Relaxed surfaces of GeZn9Ni12Sn2 (P-3m1)

Miller indices refer to the conventional cell with roughly a = 8.2 Å, c = 5.0 Å. A slab's termination, or an adsorbate's site, needn't be the most stable one. Unless it was free, the lattice is the bulk crystal's, which may come from another functional.

A (01-11) slab (3 Ge, 36 Ni, 6 Sn and 27 Zn atoms), relaxed in r2SCAN with the first 36 atoms held:
72
Lattice="8.2108 0 0 -4.1054 8.7167 0 0 0 24.7218" pbc="T T F"
Sn 4.105 2.854 5.568
Sn 0 5.864 5.63
Ge 0 0.03 5.876
Zn 4.105 0.006 5.978
Zn 0 2.925 5.993
Zn 4.105 5.82 5.961
Ni 1.976 1.386 6.108
Ni 6.235 1.386 6.108
Ni -2.056 4.368 6.102
Ni 2.056 4.368 6.102
Ni -2.126 7.351 6.127
Ni 2.126 7.351 6.127
Ni 4.105 4.283 7.925
Ni 4.105 7.341 7.935
Ni 0 1.48 8.042
Ni 4.105 1.506 7.978
Zn 2.063 2.9 8.011
Zn 6.148 2.9 8.011
Zn -2.029 5.817 8.028
Zn 2.029 5.817 8.028
Ni 0 7.248 8.013
Zn 2.051 0.031 8.089
Zn 6.16 0.031 8.089
Ni 0 4.351 8.078
Ni -1.963 4.296 10.048
Ni 1.963 4.296 10.048
Sn 4.105 5.781 10.003
Zn 4.105 8.713 10.032
Sn 4.105 0.051 10.118
Ni 1.963 1.536 10.073
Ni 6.248 1.536 10.073
Ge 0 2.916 10.06
Zn 4.105 2.916 10.06
Zn 0 5.836 10.089
Ni -2.053 7.274 10.06
Ni 2.053 7.274 10.06
Ni 0 1.492 12.027
Zn 2.062 0.022 12.136
Zn 6.149 0.022 12.136
Ni 4.105 4.349 12.11
Ni 0 4.374 12.095
Zn -2.063 5.803 12.088
Zn 2.063 5.803 12.088
Ni 4.105 7.277 12.078
Ni 4.105 1.534 12.161
Zn 2.039 2.93 12.154
Zn 6.172 2.93 12.154
Ni 0 7.203 12.192
Zn 4.105 0.024 14.089
Zn 0 2.911 14.065
Ge 0 5.805 14.127
Zn 4.105 5.828 14.081
Ni 2.053 1.472 14.224
Ni 6.158 1.472 14.224
Ni -1.975 4.449 14.182
Ni 1.975 4.449 14.182
Ni -1.979 7.2 14.158
Ni 1.979 7.2 14.158
Sn 4.105 8.699 14.179
Sn 4.105 2.976 14.257
Ni 0 4.374 15.992
Ni 0 7.266 15.986
Ni 4.105 1.313 16.119
Ni 0 1.6 16.086
Ni 4.105 7.137 16.12
Ni 4.105 4.558 16.157
Zn 2.043 2.969 16.338
Zn 6.168 2.969 16.338
Zn -2.053 8.676 16.321
Zn 2.053 8.676 16.321
Zn -2.026 5.837 16.372
Zn 2.026 5.837 16.372

A (01-11) slab with H added as an adsorbate (3 Ge, 1 H, 36 Ni, 6 Sn and 27 Zn atoms), relaxed in r2SCAN with the first 36 atoms held:
73
Lattice="8.2108 0 0 -4.1054 8.7167 0 0 0 24.7218" pbc="T T F"
Sn 4.105 2.854 5.568
Sn 0 5.864 5.63
Ge 0 0.03 5.876
Zn 4.105 0.006 5.978
Zn 0 2.925 5.993
Zn 4.105 5.82 5.961
Ni 1.976 1.386 6.108
Ni 6.235 1.386 6.108
Ni -2.056 4.368 6.102
Ni 2.056 4.368 6.102
Ni -2.126 7.351 6.127
Ni 2.126 7.351 6.127
Ni 4.105 4.283 7.925
Ni 4.105 7.341 7.935
Ni 0 1.48 8.042
Ni 4.105 1.506 7.978
Zn 2.063 2.9 8.011
Zn 6.148 2.9 8.011
Zn -2.029 5.817 8.028
Zn 2.029 5.817 8.028
Ni 0 7.248 8.013
Zn 2.051 0.031 8.089
Zn 6.16 0.031 8.089
Ni 0 4.351 8.078
Ni -1.963 4.296 10.048
Ni 1.963 4.296 10.048
Sn 4.105 5.781 10.003
Zn 4.105 8.713 10.032
Sn 4.105 0.051 10.118
Ni 1.963 1.536 10.073
Ni 6.248 1.536 10.073
Ge 0 2.916 10.06
Zn 4.105 2.916 10.06
Zn 0 5.836 10.089
Ni -2.053 7.274 10.06
Ni 2.053 7.274 10.06
Ni 0 1.487 12.031
Zn 2.063 0.019 12.134
Zn 6.148 0.019 12.134
Ni 4.105 4.338 12.102
Ni 0 4.375 12.107
Zn -2.065 5.804 12.085
Zn 2.065 5.804 12.085
Ni 4.105 7.288 12.069
Ni 4.105 1.54 12.165
Zn 2.037 2.933 12.152
Zn 6.174 2.933 12.152
Ni 0 7.206 12.205
Zn 4.105 0.03 14.096
Zn 0 2.907 14.071
Ge 0 5.802 14.125
Zn 4.105 5.829 14.053
Ni 2.052 1.473 14.203
Ni 6.159 1.473 14.203
Ni -1.98 4.456 14.189
Ni 1.98 4.456 14.189
Ni -1.981 7.193 14.166
Ni 1.981 7.193 14.166
Sn 4.105 8.692 14.191
Sn 4.105 2.981 14.27
Ni 0 4.372 15.994
Ni 0 7.266 15.985
Ni 4.105 1.319 16.127
Ni 0 1.593 16.093
Ni 4.105 7.107 16.136
Ni 4.105 4.59 16.17
Zn 2.037 2.957 16.327
Zn 6.174 2.957 16.327
Zn -2.047 8.687 16.309
Zn 2.047 8.687 16.309
Zn -1.988 5.835 16.363
Zn 1.988 5.835 16.363
H 4.105 5.86 17.213

A (01-11) slab with H added as an adsorbate (3 Ge, 1 H, 36 Ni, 6 Sn and 27 Zn atoms), relaxed in r2SCAN with the first 36 atoms held:
73
Lattice="8.2108 0 0 -4.1054 8.7167 0 0 0 24.7218" pbc="T T F"
Zn 2.037 2.963 5.89
Zn 6.173 2.963 5.89
Zn -2.035 5.838 5.855
Zn 2.035 5.838 5.855
Zn -2.048 8.686 5.907
Zn 2.048 8.686 5.907
Ni 4.105 1.338 6.094
Ni 0 1.578 6.14
Ni 4.105 4.546 6.063
Ni 4.105 7.156 6.105
Ni 0 4.381 6.225
Ni 0 7.259 6.226
Ni 2.052 1.472 8.017
Ni 6.159 1.472 8.017
Sn 4.105 2.976 7.975
Ni -1.975 4.448 8.041
Ni 1.975 4.448 8.041
Zn 4.105 0.029 8.107
Zn 0 2.91 8.146
Ge 0 5.808 8.086
Zn 4.105 5.83 8.126
Ni -1.98 7.206 8.064
Ni 1.98 7.206 8.064
Sn 4.105 8.699 8.067
Ni 0 7.225 10.003
Zn 2.053 0.016 10.105
Zn 6.158 0.016 10.105
Ni 4.105 1.504 10.055
Zn 2.048 2.942 10.081
Zn 6.162 2.942 10.081
Ni 0 4.374 10.105
Ni 4.105 4.374 10.105
Zn -2.048 5.806 10.13
Zn 2.048 5.806 10.13
Ni 0 1.523 10.207
Ni 4.105 7.244 10.155
Sn 4.093 0.05 12.132
Ni 6.245 1.543 12.135
Ni 1.953 1.551 12.141
Zn 0 5.842 12.134
Ni 2.052 7.27 12.149
Ge -0.012 2.938 12.169
Zn 4.101 2.913 12.156
Ni -1.966 4.32 12.17
Ni 1.955 4.287 12.184
Sn 4.096 5.762 12.237
Ni -2.062 7.256 12.15
Zn 4.102 8.714 12.164
Zn 2.032 0.03 14.121
Zn 6.137 0.035 14.127
Ni -0.028 4.366 14.144
Ni -0.023 1.471 14.174
Ni 4.089 1.513 14.247
Zn 2.03 2.87 14.245
Zn 6.127 2.917 14.19
Zn -2.059 5.849 14.23
Zn 2.011 5.808 14.183
Ni -0.012 7.244 14.212
Ni 4.068 4.267 14.294
Ni 4.084 7.351 14.281
Ni 6.144 1.437 16.103
Ni 2.001 4.372 16.12
Ni 6.102 4.361 16.119
Ni 2.047 7.316 16.083
Zn 4.114 0.007 16.235
Ni 1.895 1.307 16.188
Zn -0.049 2.924 16.217
Zn 4.056 5.822 16.244
Ni -2.208 7.432 16.17
Ge 8.049 0.041 16.286
Sn -0.069 5.846 16.586
Sn 4.031 2.882 16.656
H 2.398 0.004 17.083

A (01-11) slab with H added as an adsorbate (3 Ge, 1 H, 36 Ni, 6 Sn and 27 Zn atoms), relaxed in r2SCAN with the first 36 atoms held:
73
Lattice="8.2108 0 0 -4.1054 8.7167 0 0 0 24.7218" pbc="T T F"
Sn 4.105 2.854 5.568
Sn 0 5.864 5.63
Ge 0 0.03 5.876
Zn 4.105 0.006 5.978
Zn 0 2.925 5.993
Zn 4.105 5.82 5.961
Ni 1.976 1.386 6.108
Ni 6.235 1.386 6.108
Ni -2.056 4.368 6.102
Ni 2.056 4.368 6.102
Ni -2.126 7.351 6.127
Ni 2.126 7.351 6.127
Ni 4.105 4.283 7.925
Ni 4.105 7.341 7.935
Ni 0 1.48 8.042
Ni 4.105 1.506 7.978
Zn 2.063 2.9 8.011
Zn 6.148 2.9 8.011
Zn -2.029 5.817 8.028
Zn 2.029 5.817 8.028
Ni 0 7.248 8.013
Zn 2.051 0.031 8.089
Zn 6.16 0.031 8.089
Ni 0 4.351 8.078
Ni -1.963 4.296 10.048
Ni 1.963 4.296 10.048
Sn 4.105 5.781 10.003
Zn 4.105 8.713 10.032
Sn 4.105 0.051 10.118
Ni 1.963 1.536 10.073
Ni 6.248 1.536 10.073
Ge 0 2.916 10.06
Zn 4.105 2.916 10.06
Zn 0 5.836 10.089
Ni -2.053 7.274 10.06
Ni 2.053 7.274 10.06
Ni -0.006 1.503 12.04
Zn 2.042 0.019 12.136
Zn 6.156 0.02 12.141
Zn 2.044 2.928 12.139
Zn 6.153 2.928 12.136
Ni -0.007 4.36 12.104
Ni 4.097 4.387 12.101
Zn -2.053 5.808 12.092
Zn 2.04 5.808 12.089
Ni 4.098 7.243 12.1
Ni 4.097 1.487 12.165
Ni -0.007 7.252 12.223
Zn 0.004 2.908 14.089
Ge -0.005 5.809 14.105
Zn 4.108 0.064 14.196
Ni 2.047 1.482 14.215
Ni 6.167 1.497 14.216
Sn 4.101 2.983 14.185
Ni -1.971 4.426 14.174
Ni 1.97 4.438 14.176
Zn 4.106 5.794 14.157
Ni -1.977 7.205 14.16
Ni 1.974 7.197 14.16
Sn 4.1 8.682 14.174
Ni -0.008 4.415 15.988
Ni -0.004 7.197 16
Ni -0.009 1.548 16.087
Ni 4.098 7.15 16.139
Ni 4.099 1.548 16.221
Zn 1.971 2.965 16.343
Ni 4.099 4.376 16.256
Zn -2.074 5.814 16.349
Zn -2.003 8.699 16.296
Zn 1.993 8.698 16.292
Zn 6.222 2.968 16.359
Zn 2.061 5.81 16.359
H 4.218 2.952 17.133

A (01-11) slab with O added as an adsorbate (3 Ge, 36 Ni, 1 O, 6 Sn and 27 Zn atoms), relaxed in r2SCAN with the first 36 atoms held:
73
Lattice="8.2108 0 0 -4.1054 8.7167 0 0 0 24.7218" pbc="T T F"
Sn 4.105 2.854 5.568
Sn 0 5.864 5.63
Ge 0 0.03 5.876
Zn 4.105 0.006 5.978
Zn 0 2.925 5.993
Zn 4.105 5.82 5.961
Ni 1.976 1.386 6.108
Ni 6.235 1.386 6.108
Ni -2.056 4.368 6.102
Ni 2.056 4.368 6.102
Ni -2.126 7.351 6.127
Ni 2.126 7.351 6.127
Ni 4.105 4.283 7.925
Ni 4.105 7.341 7.935
Ni 0 1.48 8.042
Ni 4.105 1.506 7.978
Zn 2.063 2.9 8.011
Zn 6.148 2.9 8.011
Zn -2.029 5.817 8.028
Zn 2.029 5.817 8.028
Ni 0 7.248 8.013
Zn 2.051 0.031 8.089
Zn 6.16 0.031 8.089
Ni 0 4.351 8.078
Ni -1.963 4.296 10.048
Ni 1.963 4.296 10.048
Sn 4.105 5.781 10.003
Zn 4.105 8.713 10.032
Sn 4.105 0.051 10.118
Ni 1.963 1.536 10.073
Ni 6.248 1.536 10.073
Ge 0 2.916 10.06
Zn 4.105 2.916 10.06
Zn 0 5.836 10.089
Ni -2.053 7.274 10.06
Ni 2.053 7.274 10.06
Ni -0.004 1.492 12.003
Zn 2.061 0.032 12.144
Zn 6.141 0.031 12.144
Ni -0.004 4.374 12.077
Ni 4.101 4.353 12.107
Zn -2.068 5.793 12.099
Zn 2.06 5.793 12.099
Ni 4.102 7.273 12.079
Ni 4.1 1.538 12.155
Zn 2.035 2.93 12.154
Zn 6.166 2.929 12.152
Ni -0.005 7.199 12.193
Zn -0.008 2.91 14.034
Zn 4.097 0.042 14.086
Ge -0.01 5.788 14.126
Zn 4.097 5.82 14.096
Ni -1.987 7.199 14.138
Ni 1.967 7.198 14.141
Ni -1.989 4.407 14.208
Ni 1.969 4.409 14.21
Sn 4.096 8.714 14.158
Ni 2.045 1.516 14.253
Ni 6.147 1.519 14.252
Sn 4.096 2.978 14.27
Ni -0.014 4.328 15.989
Ni -0.014 7.289 15.968
Ni -0.014 1.625 16.07
Ni 4.09 7.151 16.107
Ni 4.09 1.163 16.223
Ni 4.09 4.66 16.254
Zn -2.006 5.864 16.35
Zn -2.112 8.649 16.314
Zn 2.084 8.651 16.312
Zn 2.029 2.959 16.443
Zn 1.977 5.864 16.353
Zn 6.155 2.958 16.451
O 4.101 2.904 16.989

A (01-11) slab with O added as an adsorbate (3 Ge, 36 Ni, 1 O, 6 Sn and 27 Zn atoms), relaxed in r2SCAN with the first 36 atoms held:
73
Lattice="8.2108 0 0 -4.1054 8.7167 0 0 0 24.7218" pbc="T T F"
Sn 4.105 2.854 5.568
Sn 0 5.864 5.63
Ge 0 0.03 5.876
Zn 4.105 0.006 5.978
Zn 0 2.925 5.993
Zn 4.105 5.82 5.961
Ni 1.976 1.386 6.108
Ni 6.235 1.386 6.108
Ni -2.056 4.368 6.102
Ni 2.056 4.368 6.102
Ni -2.126 7.351 6.127
Ni 2.126 7.351 6.127
Ni 4.105 4.283 7.925
Ni 4.105 7.341 7.935
Ni 0 1.48 8.042
Ni 4.105 1.506 7.978
Zn 2.063 2.9 8.011
Zn 6.148 2.9 8.011
Zn -2.029 5.817 8.028
Zn 2.029 5.817 8.028
Ni 0 7.248 8.013
Zn 2.051 0.031 8.089
Zn 6.16 0.031 8.089
Ni 0 4.351 8.078
Ni -1.963 4.296 10.048
Ni 1.963 4.296 10.048
Sn 4.105 5.781 10.003
Zn 4.105 8.713 10.032
Sn 4.105 0.051 10.118
Ni 1.963 1.536 10.073
Ni 6.248 1.536 10.073
Ge 0 2.916 10.06
Zn 4.105 2.916 10.06
Zn 0 5.836 10.089
Ni -2.053 7.274 10.06
Ni 2.053 7.274 10.06
Ni 0 1.5 11.998
Zn 2.052 0.021 12.149
Zn 6.159 0.021 12.149
Zn 2.05 2.914 12.149
Zn 6.161 2.914 12.149
Ni 0 4.353 12.085
Ni 4.105 4.379 12.112
Zn -2.05 5.823 12.096
Zn 2.05 5.823 12.096
Ni 4.105 7.255 12.063
Ni 4.105 1.481 12.185
Ni 0 7.258 12.217
Zn 0 2.899 14.079
Ni -1.972 4.437 14.142
Ni 1.972 4.437 14.142
Ge 0 5.794 14.062
Zn 4.105 5.819 14.13
Sn 4.105 8.698 14.123
Zn 4.105 0.037 14.197
Sn 4.105 2.974 14.206
Ni -1.973 7.22 14.222
Ni 1.973 7.22 14.222
Ni 2.052 1.465 14.264
Ni 6.159 1.465 14.264
Ni 0 4.438 15.967
Ni 0 1.509 16.086
Ni 0 7.005 16.059
Ni 4.105 7.219 16.12
Ni 4.105 4.416 16.193
Ni 4.105 1.733 16.33
Zn 1.963 3.013 16.348
Zn 6.248 3.013 16.348
Zn -2.119 5.777 16.35
Zn 2.119 5.777 16.35
Zn -2.043 8.712 16.387
Zn 2.043 8.712 16.387
O 0 8.682 16.92

A (01-11) slab with O added as an adsorbate (3 Ge, 36 Ni, 1 O, 6 Sn and 27 Zn atoms), relaxed in r2SCAN with the first 36 atoms held:
73
Lattice="8.2108 0 0 -4.1054 8.7167 0 0 0 24.7218" pbc="T T F"
Sn 4.105 2.854 5.568
Sn 0 5.864 5.63
Ge 0 0.03 5.876
Zn 4.105 0.006 5.978
Zn 0 2.925 5.993
Zn 4.105 5.82 5.961
Ni 1.976 1.386 6.108
Ni 6.235 1.386 6.108
Ni -2.056 4.368 6.102
Ni 2.056 4.368 6.102
Ni -2.126 7.351 6.127
Ni 2.126 7.351 6.127
Ni 4.105 4.283 7.925
Ni 4.105 7.341 7.935
Ni 0 1.48 8.042
Ni 4.105 1.506 7.978
Zn 2.063 2.9 8.011
Zn 6.148 2.9 8.011
Zn -2.029 5.817 8.028
Zn 2.029 5.817 8.028
Ni 0 7.248 8.013
Zn 2.051 0.031 8.089
Zn 6.16 0.031 8.089
Ni 0 4.351 8.078
Ni -1.963 4.296 10.048
Ni 1.963 4.296 10.048
Sn 4.105 5.781 10.003
Zn 4.105 8.713 10.032
Sn 4.105 0.051 10.118
Ni 1.963 1.536 10.073
Ni 6.248 1.536 10.073
Ge 0 2.916 10.06
Zn 4.105 2.916 10.06
Zn 0 5.836 10.089
Ni -2.053 7.274 10.06
Ni 2.053 7.274 10.06
Ni 0.04 1.467 12.026
Zn 2.108 0.022 12.133
Zn 6.192 0.008 12.12
Zn 2.083 2.939 12.138
Zn 6.221 2.935 12.15
Ni 0.024 4.377 12.085
Ni 4.141 4.358 12.125
Zn -2.032 5.805 12.101
Zn 2.097 5.8 12.084
Ni 4.136 7.268 12.089
Ni 4.158 1.566 12.156
Ni 0.024 7.193 12.182
Zn 4.208 0.05 14.047
Zn 0.101 2.881 14.03
Ge 0.122 5.801 14.128
Zn 4.213 5.83 14.116
Ni 2.085 7.194 14.148
Ni 6.283 1.434 14.172
Ni 2.18 1.507 14.18
Ni -1.843 4.447 14.204
Ni 2.087 4.446 14.173
Ni -1.848 7.204 14.185
Sn -3.973 8.67 14.203
Sn 4.241 3.002 14.287
Ni 0.216 7.35 15.947
Ni 0.207 4.28 15.957
Ni 4.319 1.307 16.107
Ni 0.2 1.591 16.079
Ni 4.47 4.583 16.243
Ni 4.455 7.124 16.213
Zn 2.27 0.009 16.303
Zn 2.244 2.909 16.321
Zn 6.375 2.917 16.316
Zn 2.266 8.716 16.299
Zn -1.64 5.837 16.356
Zn 2.043 5.813 16.473
O 3.739 5.861 17.355

A (11-20) slab (3 Ge, 36 Ni, 6 Sn and 27 Zn atoms), relaxed in r2SCAN with the first 36 atoms held:
72
Lattice="5.0416 0 0 0 14.2215 0 0 0 24.6334" pbc="T T F"
Zn 3.318 1.191 5.846
Zn 1.723 13.03 5.846
Zn 0.011 3.594 5.879
Zn 1.724 5.946 5.871
Zn 3.318 8.275 5.871
Zn 5.031 10.627 5.879
Ni 0.737 1.078 6.087
Ni 2.595 3.664 6.094
Ni 2.447 10.558 6.094
Ni 4.304 13.143 6.087
Ni 4.218 5.94 6.192
Ni 0.824 8.281 6.192
Ni 2.521 0 8.016
Sn 1.627 2.388 8.016
Ni 4.153 2.363 8.014
Ni 0.819 4.852 8.023
Ge 0 7.111 8.038
Ni 2.521 7.111 8.023
Ni 4.222 9.37 8.023
Sn 3.415 11.834 8.016
Ni 0.888 11.859 8.014
Zn 0 0 8.125
Zn 3.352 4.745 8.1
Zn 1.69 9.476 8.1
Ni 4.253 5.978 9.995
Ni 0.788 8.244 9.995
Zn 3.329 1.183 10.09
Zn 0 3.555 10.085
Ni 2.521 3.555 10.085
Zn 1.712 5.928 10.081
Zn 3.329 8.293 10.081
Zn 0 10.666 10.085
Ni 2.521 10.666 10.085
Zn 1.712 13.039 10.09
Ni 0.788 1.133 10.175
Ni 4.253 13.088 10.175
Ni 2.521 0 12.132
Ni 4.272 2.266 12.137
Zn 1.723 2.367 12.141
Ni 0.896 4.734 12.13
Zn 0 7.111 12.123
Ni 2.521 7.111 12.12
Ni 4.145 9.487 12.13
Zn 3.318 11.855 12.141
Ni 0.77 11.956 12.137
Ge 0 0 12.169
Sn 3.422 4.725 12.16
Sn 1.619 9.497 12.16
Ni 0.82 1.168 14.124
Zn 3.327 1.186 14.147
Zn 1.715 5.934 14.145
Zn 3.327 8.287 14.145
Zn 1.714 13.036 14.147
Ni 4.222 13.053 14.124
Zn 0.033 3.549 14.177
Ni 2.505 3.511 14.247
Ni 2.537 10.71 14.247
Zn 5.009 10.673 14.177
Ni 4.268 5.986 14.261
Ni 0.774 8.235 14.261
Ni 2.521 0 16.077
Ni 4.165 2.365 16.073
Ni 0.823 4.86 16.1
Ni 2.521 7.111 16.11
Ni 4.218 9.361 16.1
Ni 0.877 11.856 16.073
Zn 0 0 16.196
Zn 3.355 4.757 16.236
Zn 1.686 9.465 16.236
Ge 0 7.111 16.362
Sn 1.637 2.393 16.596
Sn 3.404 11.828 16.596

A (11-20) slab (3 Ge, 36 Ni, 6 Sn and 27 Zn atoms), relaxed in r2SCAN with the first 36 atoms held:
72
Lattice="5.0416 0 0 0 14.2215 0 0 0 24.6334" pbc="T T F"
Sn 1.638 2.394 5.547
Sn 3.403 11.827 5.547
Ge 0 7.111 5.775
Zn 0 0 5.941
Zn 3.351 4.755 5.902
Zn 1.69 9.467 5.902
Ni 0.819 4.858 6.035
Ni 2.521 7.111 6.022
Ni 4.223 9.364 6.035
Ni 2.521 0 6.056
Ni 4.166 2.367 6.066
Ni 0.876 11.855 6.066
Ni 2.509 3.516 7.905
Ni 4.265 5.983 7.873
Ni 0.776 8.238 7.873
Ni 2.532 10.705 7.905
Ni 0.812 1.161 8.021
Zn 3.322 1.186 7.986
Zn 0.033 3.548 7.963
Zn 1.715 5.933 7.983
Zn 3.327 8.289 7.983
Zn 5.009 10.674 7.963
Zn 1.719 13.035 7.986
Ni 4.23 13.061 8.021
Ge 0 0 9.995
Ni 2.521 0 9.995
Ni 4.253 2.266 9.995
Zn 1.712 2.365 9.995
Ni 0.902 4.74 9.995
Sn 3.432 4.74 9.995
Zn 0 7.111 9.995
Ni 2.521 7.111 9.995
Sn 1.61 9.481 9.995
Ni 4.14 9.481 9.995
Zn 3.329 11.856 9.995
Ni 0.788 11.955 9.995
Ni 0.809 1.15 11.955
Ni 2.526 3.54 12.049
Ni 2.516 10.681 12.049
Ni 4.232 13.071 11.955
Zn 3.345 1.178 12.059
Zn 0.006 3.561 12.065
Zn 1.726 5.927 12.057
Ni 4.269 5.988 12.131
Ni 0.772 8.233 12.131
Zn 3.315 8.295 12.057
Zn 5.036 10.661 12.065
Zn 1.697 13.044 12.059
Zn 0 0 13.994
Zn 3.363 4.749 14.024
Zn 1.678 9.472 14.024
Ni 2.521 0 14.128
Sn 1.634 2.391 14.131
Ni 4.16 2.366 14.133
Ni 0.832 4.858 14.119
Ge 0 7.111 14.098
Ni 2.521 7.111 14.119
Ni 4.21 9.363 14.119
Sn 3.407 11.831 14.131
Ni 0.881 11.855 14.133
Ni 4.221 5.939 15.943
Ni 0.821 8.282 15.943
Ni 0.73 1.067 16.042
Ni 2.614 3.68 16.039
Ni 2.428 10.541 16.039
Ni 4.312 13.154 16.042
Zn 3.315 1.195 16.295
Zn 0.027 3.599 16.262
Zn 1.726 5.952 16.272
Zn 3.315 8.269 16.272
Zn 5.015 10.622 16.262
Zn 1.727 13.026 16.295

A (11-20) slab with H added as an adsorbate (6 Ge, 1 H, 72 Ni, 12 Sn and 54 Zn atoms), relaxed in r2SCAN with the first 72 atoms held:
145
Lattice="10.0832 0 0 0 14.2215 0 0 0 24.6334" pbc="T T F"
Sn 1.638 2.394 5.547
Sn 6.68 2.394 5.547
Sn 3.403 11.827 5.547
Sn 8.445 11.827 5.547
Ge 0 7.111 5.775
Ge 5.042 7.111 5.775
Zn 0 0 5.941
Zn 5.042 0 5.941
Zn 3.351 4.755 5.902
Zn 8.393 4.755 5.902
Zn 1.69 9.467 5.902
Zn 6.732 9.467 5.902
Ni 0.819 4.858 6.035
Ni 5.861 4.858 6.035
Ni 2.521 7.111 6.022
Ni 7.562 7.111 6.022
Ni 4.223 9.364 6.035
Ni 9.264 9.364 6.035
Ni 2.521 0 6.056
Ni 7.562 0 6.056
Ni 4.166 2.367 6.066
Ni 9.207 2.367 6.066
Ni 0.876 11.855 6.066
Ni 5.917 11.855 6.066
Ni 2.509 3.516 7.905
Ni 7.551 3.516 7.905
Ni 4.265 5.983 7.873
Ni 9.307 5.983 7.873
Ni 0.776 8.238 7.873
Ni 5.818 8.238 7.873
Ni 2.532 10.705 7.905
Ni 7.574 10.705 7.905
Ni 0.812 1.161 8.021
Zn 3.322 1.186 7.986
Ni 5.853 1.161 8.021
Zn 8.364 1.186 7.986
Zn 0.033 3.548 7.963
Zn 5.074 3.548 7.963
Zn 1.715 5.933 7.983
Zn 6.757 5.933 7.983
Zn 3.327 8.289 7.983
Zn 8.368 8.289 7.983
Zn 5.009 10.674 7.963
Zn 10.05 10.674 7.963
Zn 1.719 13.035 7.986
Zn 6.761 13.035 7.986
Ni 4.23 13.061 8.021
Ni 9.272 13.061 8.021
Ge 0 0 9.995
Ni 2.521 0 9.995
Ge 5.042 0 9.995
Ni 7.562 0 9.995
Ni 4.253 2.266 9.995
Ni 9.295 2.266 9.995
Zn 1.712 2.365 9.995
Zn 6.754 2.365 9.995
Ni 0.902 4.74 9.995
Sn 3.432 4.74 9.995
Ni 5.944 4.74 9.995
Sn 8.473 4.74 9.995
Zn 0 7.111 9.995
Ni 2.521 7.111 9.995
Zn 5.042 7.111 9.995
Ni 7.562 7.111 9.995
Sn 1.61 9.481 9.995
Ni 4.14 9.481 9.995
Sn 6.652 9.481 9.995
Ni 9.181 9.481 9.995
Zn 3.329 11.856 9.995
Zn 8.371 11.856 9.995
Ni 0.788 11.955 9.995
Ni 5.83 11.955 9.995
Ni 5.853 1.156 11.947
Ni 4.23 13.066 11.947
Ni 0.81 1.149 11.954
Ni 2.535 3.537 12.048
Ni 7.549 10.684 12.048
Ni 9.273 13.073 11.954
Zn 3.347 1.175 12.055
Zn 8.385 1.176 12.061
Ni 7.568 3.534 12.058
Zn 0.008 3.563 12.059
Zn 5.051 3.56 12.066
Zn 1.727 5.926 12.055
Zn 6.77 5.926 12.053
Ni 4.269 5.989 12.126
Ni 9.31 5.986 12.132
Ni 0.773 8.235 12.132
Ni 5.814 8.232 12.126
Zn 3.313 8.295 12.053
Zn 8.357 8.296 12.055
Ni 2.515 10.688 12.058
Zn 5.032 10.661 12.066
Zn 10.075 10.658 12.059
Zn 1.698 13.045 12.061
Zn 6.736 13.046 12.055
Zn 0 0 13.993
Zn 5.042 0 13.972
Zn 3.366 4.749 14.022
Zn 8.405 4.749 14.027
Zn 1.679 9.472 14.027
Zn 6.717 9.472 14.022
Ni 2.525 0.007 14.132
Sn 1.628 2.394 14.117
Ni 4.156 2.358 14.135
Sn 6.671 2.383 14.142
Ni 9.201 2.371 14.122
Ni 0.834 4.86 14.118
Ni 5.879 4.86 14.111
Ge 0 7.111 14.098
Ni 2.52 7.11 14.116
Ge 5.042 7.111 14.094
Ni 7.563 7.111 14.116
Ni 4.204 9.361 14.111
Ni 9.25 9.361 14.118
Sn 3.412 11.838 14.142
Sn 8.455 11.827 14.117
Ni 0.882 11.85 14.122
Ni 5.928 11.863 14.135
Ni 7.558 14.215 14.132
Ni 4.221 5.942 15.94
Ni 9.263 5.939 15.944
Ni 0.82 8.283 15.944
Ni 5.862 8.279 15.94
Ni 0.741 1.072 16.037
Ni 2.605 3.678 16.032
Ni 7.654 3.68 16.042
Ni 2.429 10.542 16.042
Ni 7.478 10.544 16.032
Ni 9.343 13.149 16.037
Ni 5.756 1.044 16.063
Ni 4.327 13.177 16.063
Zn 5.064 3.609 16.25
Zn 5.019 10.613 16.25
Zn 3.283 1.221 16.284
Zn 8.371 1.201 16.283
Zn 0.025 3.597 16.258
Zn 1.725 5.954 16.271
Zn 6.767 5.953 16.268
Zn 3.316 8.269 16.268
Zn 8.358 8.267 16.271
Zn 10.058 10.625 16.258
Zn 1.712 13.02 16.283
Zn 6.8 13.001 16.284
H 5.042 0 17.113
